Relaxed structures: LaGaSbBi

In LaGaSbBi, every Sb atom was replaced by P or As. Each began in the structure of LaGaSbBi, and the atoms and the lattice relaxed within its symmetry.

LaGaSbBi (C2221), relaxed in r2SCAN (VASP):
{"group": "C222_1", "cell": {"a": 4.454, "b": 23.37, "c": 4.466}, "sites": [["Bi", "4b", 0, 0.2497, 0.25], ["Ga", "4a", 0.1485, 0, 0.5], ["La", "4b", 0, 0.1333, 0.75], ["Sb", "4b", 0, 0.4137, 0.75]]}

LaGaSbBi (C2221), relaxed in PBEsol (VASP):
{"group": "C222_1", "cell": {"a": 4.399, "b": 22.899, "c": 4.434}, "sites": [["Bi", "4b", 0, 0.2497, 0.25], ["Ga", "4a", 0.151, 0, 0.5], ["La", "4b", 0, 0.1336, 0.75], ["Sb", "4b", 0, 0.4114, 0.75]]}

LaGaPBi (C2221), relaxed in PBEsol (VASP):
{"group": "C222_1", "cell": {"a": 4.209, "b": 22.347, "c": 4.239}, "sites": [["Bi", "4b", 0, 0.2498, 0.25], ["Ga", "4a", 0.1966, 0, 0.5], ["La", "4b", 0, 0.1284, 0.75], ["P", "4b", 0, 0.4156, 0.75]]}

LaGaAsBi (C2221), relaxed in PBEsol (VASP):
{"group": "C222_1", "cell": {"a": 4.263, "b": 22.533, "c": 4.298}, "sites": [["As", "4b", 0, 0.4132, 0.75], ["Bi", "4b", 0, 0.2497, 0.25], ["Ga", "4a", 0.1823, 0, 0.5], ["La", "4b", 0, 0.1299, 0.75]]}

LaGaAsBi (C2221), held on the lattice of LaGaSbBi, relaxed in r2SCAN (VASP):
{"group": "C222_1", "cell": {"a": 4.447, "b": 23.364, "c": 4.469}, "sites": [["As", "4b", 0, 0.4163, 0.75], ["Bi", "4b", 0, 0.2498, 0.25], ["Ga", "4a", 0.1809, 0, 0.5], ["La", "4b", 0, 0.129, 0.75]]}

LaGaAsBi (C2221), held on the lattice of LaGaSbBi, relaxed in PBEsol (VASP):
{"group": "C222_1", "cell": {"a": 4.392, "b": 22.903, "c": 4.436}, "sites": [["As", "4b", 0, 0.4138, 0.75], ["Bi", "4b", 0, 0.2497, 0.25], ["Ga", "4a", 0.1836, 0, 0.5], ["La", "4b", 0, 0.1296, 0.75]]}
